Relaxed point defects in K5Hf4Cu3O12 (P-62m)

Each is one defect in a periodic cell, named by the atoms that it adds and removes. Nearby atoms may have rearranged, and its site needn't be the most stable one. Unless it was free, the lattice is the bulk crystal's, which may come from another functional.

Cu in place of one O atom (Cu10Hf12K15O35, charge +1), loosely relaxed in r2SCAN:
72
Lattice="8.6871 5.0155 0 0 10.031 0 0 0 12.1499" pbc="T T T"
K 1.756 10.031 0.086
O 1.166 2.053 1.814
O 4.078 3.139 1.821
O 0.599 5.018 1.829
O 4.074 6.895 1.825
O 1.17 7.983 1.82
O 6.492 5.017 1.891
O 6.926 8.086 1.885
O 6.927 11.979 1.882
O 3.408 10.035 2.379
Hf 2.901 1.966 2.892
Hf 0.008 3.373 2.939
Hf 0.01 6.66 2.94
Hf 2.902 8.073 2.9
Hf 5.871 6.662 2.992
Hf 5.872 13.401 2.99
K 5.969 10.03 3.997
O 1.621 2.816 4.198
O 5.579 5.014 4.232
O 1.62 7.218 4.202
O 7.443 7.266 4.202
O 4.513 7.729 4.193
K 0.131 10.029 4.184
O 8.49 10.033 4.203
O 4.512 12.325 4.189
O 7.44 12.792 4.202
Cu 3.342 10.043 4.459
K 2.961 5.018 4.551
Cu 7.371 7.337 6.032
Cu 4.342 7.869 6.045
Cu 8.48 10.034 6.033
Cu 4.345 12.192 6.043
Cu 7.365 12.727 6.031
Cu 1.586 2.605 6.052
Cu 5.63 5.016 6.06
Cu 1.591 7.432 6.059
Cu 2.583 10.018 6.426
O 1.553 2.725 7.893
O 5.455 5.014 7.869
O 1.557 7.298 7.9
O 7.311 7.324 7.853
O 4.393 7.818 7.896
O 8.404 10.031 7.855
O 4.395 12.24 7.894
O 7.311 12.732 7.852
K 5.789 10.03 8.034
K 2.843 5.012 8.099
K 8.508 5.014 8.093
O 2.304 10.029 8.21
Hf 5.737 3.328 9.103
Hf 5.735 6.7 9.104
Hf 8.65 8.359 9.104
Hf 8.649 11.7 9.106
Hf 2.833 1.673 9.218
Hf 2.835 8.356 9.221
O 0.586 5.015 10.199
O 6.402 5.015 10.177
O 6.889 8.054 10.212
O 6.889 12.005 10.215
O 1.092 2.011 10.283
O 4.022 3.068 10.259
O 4.021 6.96 10.264
O 1.092 8.018 10.282
O 3.541 10.03 10.355
K 2.021 3.577 12.058
K 4.69 5.017 12.112
K 2.02 6.458 12.066
K 7.81 6.529 12.094
K 4.97 8.501 12.099
K 7.53 10.031 12.09
K 4.97 11.56 12.097
K 7.811 13.535 12.093

Cu in place of one O atom (Cu10Hf12K15O35, charge +3), loosely relaxed in r2SCAN:
72
Lattice="8.6871 5.0155 0 0 10.031 0 0 0 12.1499" pbc="T T T"
K 1.777 10.05 0.026
O 1.122 2.061 1.828
O 4.061 3.039 1.764
O 0.562 5.038 1.817
O 6.404 5.042 1.821
O 4.017 7.084 1.843
O 6.875 8.097 1.837
O 6.886 12.007 1.822
O 1.142 8.047 1.92
Hf 2.812 2.04 2.946
Hf 5.828 3.392 2.924
Hf 5.821 6.68 2.941
Hf 8.592 8.429 2.901
Hf 8.598 11.669 2.909
Hf 2.825 8.08 3.1
O 2.967 10.097 3.328
K 0.096 10.03 3.984
K 5.686 10.048 4.132
O 1.543 2.914 4.21
O 5.602 5.028 4.198
O 1.524 7.098 4.241
O 7.397 7.259 4.173
O 8.267 10.036 4.174
O 4.426 12.467 4.212
O 7.369 12.809 4.18
O 4.475 7.629 4.264
K 3.021 5.023 4.584
Cu 2.92 10.798 5.456
Cu 1.482 2.734 6.028
Cu 5.69 5.021 6.029
Cu 1.232 7.103 6.049
Cu 7.371 7.313 6.004
Cu 8.4 10.011 6.003
Cu 4.567 12.465 6.032
Cu 7.335 12.766 6.01
Cu 4.68 7.542 6.068
Cu 2.745 8.776 6.497
O 1.609 2.723 7.828
O 5.553 5.022 7.836
O 1.609 7.321 7.844
O 7.392 7.292 7.823
O 8.447 10.037 7.816
O 4.514 12.303 7.83
O 7.405 12.778 7.826
O 4.475 7.74 7.873
O 2.684 10.029 7.864
K 0.044 10.043 7.988
K 5.805 10.024 8.015
K 2.925 5.021 8.172
Hf 0.022 3.339 9.078
Hf 0.01 6.689 9.093
Hf 5.835 6.681 9.095
Hf 2.919 11.708 9.091
Hf 5.828 13.384 9.073
Hf 2.92 8.354 9.236
O 0.653 5.018 10.147
O 1.162 1.961 10.174
O 4.052 3.054 10.159
O 6.431 5.018 10.184
O 4.066 6.986 10.23
O 1.161 8.055 10.224
O 6.957 8.066 10.169
O 6.955 12.005 10.174
O 3.523 10.033 10.26
K 2.016 3.55 12.011
K 5.022 8.503 12.046
K 7.565 10.042 12.02
K 5.012 11.587 11.993
K 4.639 5.026 12.052
K 2.014 6.519 12.131
K 7.83 6.537 12.066
K 7.832 13.556 12.068

Cu in place of one O atom (Cu10Hf12K15O35, charge -1), loosely relaxed in r2SCAN:
72
Lattice="8.6871 5.0155 0 0 10.031 0 0 0 12.1499" pbc="T T T"
K 2.083 6.454 0.005
O 1.123 1.996 1.806
O 4.089 3.073 1.813
O 4.087 6.962 1.811
O 1.123 8.045 1.812
O 3.493 10.035 1.762
O 0.638 5.021 1.885
O 6.469 5.017 1.922
O 6.942 8.077 1.883
O 6.942 11.994 1.883
Hf 2.892 1.695 2.842
Hf 2.895 8.342 2.845
Hf 0.016 3.344 2.969
Hf 0.014 6.694 2.972
Hf 5.785 6.701 2.987
Hf 5.783 13.366 2.991
K 8.672 5.018 4.04
K 5.837 10.035 4.082
O 1.598 2.706 4.181
K 2.868 5.018 4.226
O 5.484 5.019 4.212
O 1.6 7.33 4.181
O 7.379 7.308 4.214
O 4.457 7.776 4.171
O 8.459 10.035 4.215
O 4.452 12.286 4.173
O 7.376 12.757 4.216
Cu 2.896 10.036 4.776
Cu 1.651 2.544 6.036
Cu 5.532 5.029 6.036
Cu 7.318 7.419 6.034
Cu 1.668 7.489 6.037
Cu 4.3 7.978 6.05
Cu 8.458 10.034 6.043
Cu 7.314 12.647 6.034
Cu 4.271 12.05 6.053
Cu 3.008 10 6.919
K 8.461 5.013 7.539
O 1.588 2.732 7.89
O 5.508 5.015 7.869
O 1.592 7.29 7.891
O 7.335 7.347 7.864
O 4.425 7.777 7.94
O 8.455 10.031 7.87
O 4.426 12.274 7.941
O 7.333 12.709 7.864
K 2.883 5.011 7.97
K 5.846 10.029 8.18
O 2.008 10.024 8.502
Hf 0.014 3.34 9.125
Hf 5.776 3.337 9.132
Hf 0.014 6.689 9.125
Hf 5.777 6.692 9.134
Hf 2.863 1.688 9.226
Hf 2.867 8.334 9.233
O 0.612 5.015 10.22
O 6.445 5.016 10.2
O 6.939 8.051 10.232
O 3.727 10.026 10.241
O 6.941 12.015 10.236
O 1.163 2.109 10.339
O 4.069 3.086 10.299
O 4.07 6.937 10.306
O 1.166 7.916 10.342
K 1.732 10.033 12.031
K 2.084 3.581 12.144
K 4.724 5.015 12.137
K 7.823 6.53 12.129
K 4.989 8.531 12.114
K 7.568 10.035 12.123
K 4.986 11.534 12.112
K 7.823 13.54 12.128

Cu in place of one O atom (Cu10Hf12K15O35, charge -3), loosely relaxed in r2SCAN:
72
Lattice="8.6871 5.0155 0 0 10.031 0 0 0 12.1499" pbc="T T T"
K 2.077 3.587 0.036
K 2.106 6.479 0.008
O 1.094 1.939 1.813
O 4.092 3.054 1.809
O 0.595 5.05 1.826
O 4.105 6.943 1.805
O 1.155 8.055 1.827
O 3.527 10.018 1.812
O 6.948 12.003 1.84
O 6.465 4.988 1.878
O 6.916 8.08 1.854
Hf 2.853 1.735 2.928
Hf 0.02 6.7 2.944
Hf 2.938 8.363 2.946
Hf 0.05 3.384 2.967
Hf 5.812 6.695 2.963
Hf 5.784 13.341 2.967
K 8.615 4.984 3.912
O 1.711 3.049 4.016
K 5.809 9.985 4.014
O 5.575 4.98 4.208
O 1.573 7.318 4.183
O 7.448 7.314 4.192
O 4.517 7.652 4.188
O 8.412 10.071 4.199
O 4.507 12.247 4.177
O 7.373 12.729 4.199
K 2.974 5.143 4.448
Cu 2.731 10.103 4.838
Cu 1.707 2.003 5.944
Cu 5.633 4.917 6.031
Cu 7.512 7.397 6.027
Cu 1.604 7.539 6.035
Cu 3.997 8.372 6.037
Cu 8.427 10.083 6.036
Cu 7.296 12.599 6.026
Cu 4.248 12.028 6.058
Cu 2.708 10.108 7.01
K 8.403 4.955 7.558
O 5.567 4.965 7.86
K 2.947 5.087 7.923
O 1.559 7.289 7.879
O 7.41 7.325 7.872
O 4.501 7.655 7.918
O 8.434 10.05 7.871
O 4.454 12.253 7.949
O 7.318 12.662 7.869
O 1.648 2.924 8.011
K 5.822 9.991 8.149
O 1.847 10.056 8.719
Hf 0.04 3.362 9.133
Hf 0.025 6.692 9.146
Hf 5.8 6.685 9.121
Hf 2.917 8.364 9.132
Hf 5.775 13.336 9.142
Hf 2.815 1.735 9.186
O 6.44 4.981 10.215
O 6.913 8.048 10.238
O 3.816 9.995 10.17
O 4.056 3.081 10.305
O 0.597 5.037 10.253
O 4.065 6.917 10.281
O 1.199 7.899 10.331
O 6.946 12.015 10.265
O 1.144 2.133 10.408
K 1.803 10.015 12.012
K 4.712 5.006 12.122
K 7.831 6.524 12.119
K 4.957 8.502 12.102
K 7.517 10.019 12.106
K 4.951 11.514 12.111
K 7.865 13.554 12.115

Cu in place of one O atom (Cu10Hf12K15O35, charge +2, atomic moments summing to 0.7 μB), loosely relaxed in r2SCAN:
72
Lattice="8.6871 5.0155 0 0 10.031 0 0 0 12.1499" pbc="T T T"
K 1.774 10.026 0.061
O 1.141 2.034 1.831
O 4.046 3.071 1.82
O 0.578 5.004 1.85
O 6.438 5.004 1.865
O 4.013 6.949 1.861
O 1.149 7.998 1.881
O 6.899 8.059 1.868
O 6.905 11.988 1.856
O 3.332 10.016 2.365
Hf 2.879 1.878 2.888
Hf 8.637 8.375 2.934
Hf 8.645 11.66 2.934
Hf 5.837 6.65 2.969
Hf 2.891 8.136 2.984
Hf 5.838 13.389 2.956
K 0.102 10.005 4.108
K 5.732 10.025 4.109
O 1.563 2.765 4.209
O 5.564 4.999 4.214
O 1.555 7.192 4.221
O 7.4 7.234 4.202
O 4.488 7.673 4.225
O 8.354 10.01 4.202
O 4.442 12.37 4.22
O 7.383 12.781 4.201
K 2.945 4.99 4.306
Cu 2.898 11.057 5.499
Cu 1.406 2.806 6.043
Cu 5.624 5.021 6.039
Cu 1.347 7.15 6.039
Cu 7.35 7.317 6.032
Cu 4.59 7.583 6.049
Cu 8.436 10.018 6.03
Cu 7.351 12.744 6.03
Cu 4.654 12.527 6.056
Cu 2.701 9.019 6.365
O 8.406 10.048 7.849
O 1.581 2.763 7.855
O 5.538 5.031 7.855
O 1.585 7.318 7.856
O 7.362 7.313 7.854
O 4.452 7.744 7.872
O 4.49 12.331 7.863
O 7.378 12.787 7.852
K 0.006 0.025 8.022
O 2.621 10.03 7.958
K 5.771 10.036 7.998
K 2.912 5.031 8.11
Hf 2.895 1.687 9.124
Hf 5.801 3.362 9.115
Hf 5.799 6.694 9.123
Hf 8.683 8.374 9.105
Hf 8.678 11.713 9.106
Hf 2.901 8.368 9.219
O 1.139 1.98 10.199
O 4.041 3.059 10.213
O 0.626 5.028 10.185
O 6.419 5.03 10.209
O 1.143 8.054 10.231
O 6.933 8.068 10.208
O 6.937 12.018 10.206
O 4.053 6.997 10.254
O 3.524 10.044 10.289
K 2.016 3.546 12.048
K 4.653 5.022 12.101
K 2.01 6.488 12.104
K 7.835 6.522 12.084
K 4.957 8.517 12.124
K 7.541 10.031 12.068
K 4.97 11.563 12.059
K 7.838 13.548 12.101

Cu in place of one O atom (Cu10Hf12K15O35, charge -2, atomic moments summing to 0.7 μB), loosely relaxed in r2SCAN:
72
Lattice="8.6871 5.0155 0 0 10.031 0 0 0 12.1499" pbc="T T T"
K 2.088 3.597 0.007
K 2.103 6.474 0.01
O 1.116 1.977 1.795
O 4.098 3.07 1.812
O 4.096 6.965 1.811
O 1.151 8.054 1.824
O 3.514 10.035 1.785
O 0.636 5.037 1.863
O 6.472 5.005 1.903
O 6.935 8.082 1.874
O 6.953 11.997 1.861
Hf 2.874 1.717 2.869
Hf 2.929 8.363 2.906
Hf 0.042 3.362 2.972
Hf 0.026 6.703 2.954
Hf 5.802 6.703 2.981
Hf 5.792 13.359 2.978
K 8.646 5.002 3.99
K 5.833 10.007 4.027
O 1.651 2.859 4.116
O 5.521 5 4.21
O 1.589 7.343 4.186
O 7.418 7.311 4.203
O 4.495 7.714 4.184
O 8.453 10.057 4.208
O 4.485 12.264 4.173
O 7.379 12.742 4.206
K 2.903 5.074 4.332
Cu 2.817 10.102 4.824
Cu 1.741 2.182 6.008
Cu 5.568 4.961 6.033
Cu 7.41 7.415 6.028
Cu 1.618 7.523 6.038
Cu 8.442 10.07 6.038
Cu 7.302 12.606 6.028
Cu 4.083 8.264 6.055
Cu 4.298 12.046 6.051
Cu 2.772 10.083 6.98
K 8.398 4.979 7.554
O 1.61 2.801 7.926
K 2.9 5.034 7.907
O 5.528 4.982 7.863
O 1.571 7.287 7.883
O 7.364 7.337 7.862
O 4.462 7.695 7.941
O 8.448 10.036 7.867
O 4.433 12.257 7.939
O 7.318 12.671 7.865
K 5.828 10.001 8.16
O 1.884 10.042 8.646
Hf 0.03 3.341 9.118
Hf 0.019 6.686 9.139
Hf 5.785 6.684 9.128
Hf 5.774 13.346 9.136
Hf 2.835 1.707 9.214
Hf 2.891 8.345 9.174
O 0.609 5.019 10.228
O 6.444 4.988 10.205
O 6.93 8.047 10.229
O 3.778 10.016 10.193
O 4.062 3.081 10.299
O 4.065 6.93 10.3
O 1.186 7.9 10.337
O 6.945 12.011 10.254
O 1.158 2.131 10.379
K 1.773 10.02 12.017
K 4.728 5.015 12.132
K 7.831 6.529 12.122
K 4.978 8.521 12.104
K 7.56 10.022 12.118
K 4.979 11.526 12.11
K 7.85 13.547 12.122

Cu in place of one O atom (Cu10Hf12K15O35, charge -4, atomic moments summing to 0.7 μB), loosely relaxed in r2SCAN:
72
Lattice="8.6871 5.0155 0 0 10.031 0 0 0 12.1499" pbc="T T T"
K 2.08 3.562 0.039
K 2.078 6.476 0.039
O 1.119 1.947 1.842
O 4.08 3.052 1.796
O 0.516 5.011 1.763
O 6.435 5.006 1.82
O 4.081 6.967 1.8
O 6.904 8.059 1.816
O 6.905 11.995 1.809
O 1.114 8.081 1.856
O 3.509 10.027 1.995
Hf 5.795 6.695 2.948
Hf 5.794 13.352 2.945
Hf 2.886 1.784 3.04
Hf 0.033 3.38 2.952
Hf 0.034 6.64 2.952
Hf 2.888 8.228 3.051
K 8.55 5.01 3.666
K 5.752 10.025 3.828
O 1.707 3.129 4.028
O 1.72 6.868 4.016
O 5.609 5.007 4.202
O 7.44 7.296 4.172
O 4.571 7.698 4.195
O 8.287 10.024 4.185
O 4.564 12.345 4.185
O 7.432 12.744 4.173
Cu 2.477 10.02 4.866
K 3.038 4.998 5.035
Cu 1.649 2.023 5.941
Cu 5.75 5.01 6.03
Cu 7.481 7.397 6.017
Cu 1.627 8.007 5.956
Cu 4.038 8.483 6.003
Cu 8.328 10.041 6.027
Cu 4.051 11.557 5.992
Cu 7.484 12.661 6.017
Cu 2.614 10.033 7.043
K 8.378 5.02 7.588
O 1.641 2.891 7.916
O 5.604 5.02 7.854
O 1.634 7.167 7.919
O 7.402 7.361 7.869
O 4.521 7.728 7.929
O 8.418 10.041 7.863
O 4.521 12.337 7.931
O 7.391 12.705 7.868
K 3 5.032 8.24
K 5.827 10.036 8.173
O 1.805 10.04 8.764
Hf 2.876 1.705 9.105
Hf 0.07 3.358 9.106
Hf 0.069 6.69 9.11
Hf 5.807 6.727 9.115
Hf 2.886 8.347 9.117
Hf 5.803 13.347 9.114
O 0.644 5.024 10.223
O 6.442 5.024 10.218
O 6.941 8.065 10.235
O 3.825 10.03 10.16
O 6.942 12.017 10.24
O 4.051 3.113 10.276
O 4.055 6.93 10.281
O 1.186 2.146 10.356
O 1.19 7.903 10.36
K 7.5 10.034 12.041
K 4.691 5.018 12.097
K 7.867 6.522 12.092
K 4.933 8.524 12.115
K 1.862 10.034 12.08
K 4.934 11.541 12.098
K 7.869 13.547 12.099

Cu in place of one Hf atom (Cu10Hf11K15O36, charge -3), loosely relaxed in r2SCAN:
72
Lattice="8.6871 5.0155 0 0 10.031 0 0 0 12.1499" pbc="T T T"
K 2.028 6.59 0.015
K 4.859 8.492 0.01
K 1.799 9.994 0.014
K 4.626 5.012 0.056
K 4.934 11.528 0.058
K 7.821 13.556 0.055
K 1.946 3.546 0.204
K 7.891 6.576 0.203
K 7.538 9.944 0.205
O 1.322 1.717 1.808
O 0.747 5.293 1.811
O 6.618 8.034 1.806
O 4.042 3.068 1.926
O 6.433 5.003 1.926
O 3.932 6.911 1.904
O 1.128 8.186 1.903
O 3.632 9.979 1.902
O 6.911 11.999 1.924
Hf 0.032 6.697 3.007
Hf 5.771 6.713 3.006
Hf 2.899 8.359 2.98
Cu 8.681 8.362 3.021
Hf 2.891 11.673 3.006
Hf 5.794 3.345 3.056
K 0.04 0.219 3.835
K 2.692 4.94 3.834
K 5.963 9.894 3.831
O 5.313 4.975 4.234
O 1.624 7.316 4.241
O 4.443 7.778 4.243
O 2.634 9.987 4.242
O 4.627 12.144 4.234
O 7.445 12.978 4.236
O 1.697 2.6 4.332
O 7.209 7.271 4.324
O 8.486 10.198 4.331
Cu 5.498 5.027 6.045
Cu 4.486 12.283 6.046
Cu 7.393 12.789 6.046
Cu 1.609 2.635 6.12
Cu 1.558 7.335 6.058
Cu 7.278 7.325 6.115
Cu 4.458 7.713 6.058
Cu 2.681 10.039 6.059
Cu 8.499 10.106 6.12
K 2.89 5.005 7.846
K 8.68 5.024 7.84
K 5.802 10.032 7.84
O 5.524 5.019 7.903
O 1.581 7.273 7.906
O 4.492 7.764 7.905
O 2.612 10.041 7.907
O 4.474 12.305 7.904
O 7.374 12.765 7.903
O 1.573 2.745 7.967
O 7.383 7.294 7.965
O 8.416 10.022 7.968
Hf 5.792 3.343 9.147
Hf 2.895 8.358 9.125
Hf 2.898 1.68 9.179
Hf 0.001 3.344 9.226
Hf 5.794 6.681 9.175
Hf 8.679 11.702 9.178
O 4.014 6.969 10.23
O 1.135 8.083 10.231
O 3.535 10.022 10.231
O 1.167 1.987 10.31
O 4.052 3.036 10.266
O 0.587 5.034 10.308
O 6.399 5.006 10.263
O 6.929 8.025 10.304
O 6.927 12.018 10.267

Cu in place of one Hf atom (Cu10Hf11K15O36, charge -2, atomic moments summing to 1 μB), loosely relaxed in r2SCAN:
72
Lattice="8.6871 5.0155 0 0 10.031 0 0 0 12.1499" pbc="T T T"
K 4.633 4.997 0.026
K 2.009 6.48 0.048
K 7.829 13.575 0.047
K 7.516 10.007 0.127
K 4.902 11.539 0.065
K 1.938 3.488 0.183
K 7.924 6.563 0.151
O 1.374 1.607 1.733
O 6.751 8.08 1.835
O 4.037 3.095 1.933
O 6.426 5.043 1.914
O 3.987 6.935 1.891
O 1.145 8.077 1.898
O 3.678 9.941 1.941
O 6.913 12.037 1.937
O 0.589 5.097 1.962
Hf 5.79 3.381 3.048
Hf 0.002 6.727 3.044
Hf 5.772 6.736 2.98
Hf 2.902 8.351 2.998
Hf 2.863 11.676 2.982
Cu 8.365 8.637 3.097
K 0.016 0.249 3.835
K 2.752 4.935 3.905
K 5.799 9.994 3.958
O 1.614 2.632 4.225
O 5.446 5.054 4.249
O 7.281 7.43 4.239
O 4.452 7.761 4.244
O 2.614 9.99 4.236
O 1.614 7.285 4.264
O 4.572 12.271 4.256
O 7.437 12.959 4.254
O 8.376 10.208 4.357
Cu 1.563 2.639 6.026
Cu 5.553 5.043 6.064
Cu 1.566 7.316 6.084
Cu 7.354 7.429 6.05
Cu 4.456 7.696 6.063
Cu 2.662 10.02 6.053
Cu 8.458 10.077 6.134
Cu 4.49 12.335 6.067
Cu 7.386 12.788 6.072
K 8.681 5.019 7.85
O 1.576 2.714 7.889
K 2.905 4.981 7.884
O 5.545 5.006 7.906
O 1.588 7.254 7.923
O 7.383 7.299 7.903
O 4.496 7.739 7.902
O 2.616 10.015 7.895
K 5.799 10.02 7.93
O 4.488 12.301 7.906
O 7.387 12.75 7.922
O 8.426 10.014 7.963
Hf 2.912 8.337 9.134
Hf 2.902 11.697 9.149
Hf 0.019 3.32 9.185
Hf 0.002 6.667 9.193
Hf 5.815 6.673 9.163
Hf 5.804 13.362 9.162
O 4.041 6.959 10.24
O 3.565 10.013 10.207
O 1.174 1.962 10.267
O 4.049 3.028 10.258
O 0.603 4.998 10.308
O 6.416 5.001 10.261
O 1.169 8.025 10.264
O 6.955 8.018 10.277
O 6.941 12.008 10.288
K 4.915 8.49 12.147
K 1.853 9.903 12.138

Hf in place of one O atom (Cu9Hf13K15O35, charge +2), loosely relaxed in r2SCAN:
72
Lattice="8.6871 5.0155 0 0 10.031 0 0 0 12.1499" pbc="T T T"
K 1.984 6.545 0.107
K 1.92 10.05 0.286
O 0.332 5.137 1.77
O 6.892 8.009 1.765
O 6.918 12.244 1.804
O 1.111 2.05 1.938
O 4.068 3.129 1.913
O 6.437 5.137 1.914
O 4.009 7.125 2.038
O 1.143 8.139 2.082
K 5.691 10.122 2.341
Hf 8.569 8.533 2.949
Hf 5.835 3.513 2.992
Hf 5.826 6.744 3.008
O 3.145 10.142 2.989
Hf 8.541 11.729 2.991
Hf 2.717 2.267 3.122
Hf 2.725 7.996 3.306
K 0.243 10.156 3.904
O 1.598 3.557 3.996
O 7.751 10.125 4.067
O 5.281 5.122 4.228
O 1.562 6.696 4.228
O 7.451 7.241 4.158
O 4.769 12.073 4.194
O 7.451 13.056 4.194
O 4.728 8.293 4.276
Hf 4.053 10.227 4.811
K 2.763 4.844 5.705
Cu 7.977 10.11 5.916
Cu 2.238 1.782 6.006
Cu 5.651 5.059 6.032
Cu 1.296 7.238 6.034
Cu 7.321 7.283 5.974
Cu 7.4 12.836 6.016
Cu 4.62 7.855 6.117
Cu 4.8 12.419 6.091
Cu 2.359 9.332 6.239
O 8.336 9.995 7.728
O 1.688 2.692 7.753
O 5.515 4.969 7.85
O 7.369 7.216 7.789
O 7.394 12.764 7.84
O 1.615 7.18 7.878
O 4.468 7.717 7.925
O 4.541 12.204 7.889
O 2.531 9.931 8.057
K 8.65 15.02 8.087
K 5.783 9.962 8.33
K 2.947 4.979 8.617
Hf 0.052 3.276 8.915
Hf 0.006 6.625 9.037
Hf 5.822 6.644 9.106
Hf 2.88 11.638 9.128
Hf 5.82 13.336 9.103
Hf 2.872 8.301 9.226
O 0.65 4.938 10.06
O 6.973 8.015 10.125
O 1.139 1.935 10.153
O 4.029 3.042 10.192
O 6.42 4.976 10.206
O 1.131 7.956 10.247
O 6.94 11.965 10.184
O 4.057 6.895 10.257
O 3.552 9.975 10.356
K 7.545 9.983 11.85
K 1.947 3.526 12.032
K 4.986 8.375 12.008
K 4.976 11.688 12.005
K 7.902 13.583 12.017
K 4.665 5.02 12.136
K 7.893 6.52 12.058

Hf in place of one O atom (Cu9Hf13K15O35, charge +4), loosely relaxed in r2SCAN:
72
Lattice="8.6871 5.0155 0 0 10.031 0 0 0 12.1499" pbc="T T T"
O 1.091 1.986 1.888
O 6.401 5.017 1.883
O 1.083 8.059 1.896
O 6.717 8.426 2.007
O 6.716 11.644 2.005
O 3.983 3.103 2.064
O 0.655 5.016 2.092
O 3.982 6.93 2.07
Hf 2.833 1.721 3.018
Hf 0.003 3.308 2.996
Hf 5.784 3.377 3.002
Hf 5.778 6.641 3.008
Hf 0.002 6.718 3.014
Hf 2.821 8.316 3.017
Hf 5.86 10.018 3.154
K 2.868 5.008 3.972
O 7.411 7.166 4.129
O 4.818 8.414 4.067
O 2.533 10.032 4.077
O 7.676 10.047 4.142
O 4.815 11.656 4.066
O 7.417 12.904 4.133
O 1.587 2.83 4.216
O 5.383 5.011 4.195
O 1.607 7.18 4.216
K 0.016 10.036 4.253
Cu 4.414 7.761 5.866
Cu 2.646 10.034 5.94
Cu 8.535 10.064 5.913
Cu 4.415 12.3 5.87
Cu 1.577 2.786 6.03
Cu 5.47 5.017 6.016
Cu 1.57 7.234 6.033
Cu 7.361 7.251 5.971
Cu 7.375 12.804 5.975
K 5.858 10.028 6.451
O 4.497 7.827 7.735
O 4.503 12.229 7.739
O 1.578 2.775 7.821
O 5.476 5.015 7.81
O 1.576 7.256 7.826
O 7.358 7.291 7.784
O 2.603 10.03 7.761
O 8.327 10.033 7.778
O 7.359 12.767 7.788
K 2.882 5.015 8.082
K 8.67 5.015 8.102
Hf 2.864 1.671 9.021
Hf 5.776 3.354 9.023
Hf 5.774 6.677 9.021
Hf 2.864 8.36 9.021
Hf 8.674 8.352 9.043
Hf 8.674 11.711 9.049
K 5.762 10.031 9.176
O 1.117 1.969 10.14
O 4.019 3.032 10.099
O 0.582 5.015 10.137
O 6.389 5.017 10.137
O 4.018 6.999 10.101
O 1.119 8.063 10.143
O 6.936 8.007 10.183
O 3.426 10.033 10.174
O 6.935 12.057 10.189
K 2.002 3.493 12.019
K 4.626 5.017 12.01
K 1.999 6.545 12.03
K 7.781 6.538 12.046
K 4.853 8.417 12.038
K 1.696 10.034 12.024
K 4.853 11.644 12.039
K 7.615 10.036 12.069
K 7.784 13.52 12.056

Hf in place of one O atom (Cu9Hf13K15O35, charge -2), relaxed in r2SCAN:
72
Lattice="8.6871 5.0155 0 0 10.031 0 0 0 12.1499" pbc="T T T"
K 7.811 6.586 0.024
K 2.023 3.516 0.067
K 1.87 10.126 0.127
O 7.029 12.107 1.748
O 6.435 5.036 1.841
O 3.943 6.823 1.845
O 6.876 8.262 1.814
O 1.114 2.01 1.94
O 0.644 5.052 1.897
O 1.191 8.1 1.853
O 3.931 3.289 2.145
Hf 5.693 9.868 2.441
Hf 0.002 6.75 2.945
Hf 5.834 3.38 2.985
Hf 3.001 8.256 3.022
Hf 8.675 8.405 2.989
Hf 5.682 6.742 3.052
Hf 3.003 1.799 3.283
O 5.044 11.432 3.454
K 0.038 0.055 3.813
K 2.881 5.05 4.007
O 2.631 10.009 4.145
O 8.084 10.099 4.142
O 1.458 2.874 4.25
O 5.569 5.008 4.192
O 1.532 7.28 4.219
O 7.351 7.287 4.176
O 7.426 12.882 4.185
O 4.243 7.322 4.411
K 5.441 9.857 5.572
Cu 4.092 2.603 5.91
Cu 5.452 4.84 6.027
Cu 7.441 7.238 6.024
Cu 1.509 7.294 6.036
Cu 8.38 10.109 5.997
Cu 2.484 10.219 6.014
Cu 7.355 12.804 6.015
Cu 1.592 2.697 6.068
Cu 4.236 7.246 6.208
O 1.569 2.743 7.914
O 5.479 5.003 7.882
O 1.576 7.283 7.876
O 7.377 7.262 7.878
O 4.525 7.874 7.914
O 2.541 10.043 7.878
O 8.353 10.034 7.853
O 4.527 12.164 7.94
O 7.364 12.788 7.856
K 8.649 5.01 8.009
K 2.852 5 8.074
K 5.817 10.029 8.602
Hf 2.888 1.679 9.113
Hf 0.001 3.326 9.117
Hf 5.747 3.338 9.073
Hf 5.781 6.662 9.105
Hf 2.862 8.379 9.095
Hf 8.681 11.723 9.079
O 3.964 6.907 10.141
O 3.951 3.163 10.17
O 0.641 5.029 10.157
O 6.401 5.031 10.226
O 1.118 8.079 10.208
O 6.908 8.063 10.213
O 3.513 10.035 10.214
O 6.925 12.034 10.205
O 1.111 1.992 10.272
K 4.842 8.36 11.997
K 7.608 10.138 12.022
K 4.632 5.046 12.143
K 1.998 6.538 12.119
K 4.931 11.908 12.121
K 7.897 13.647 12.056
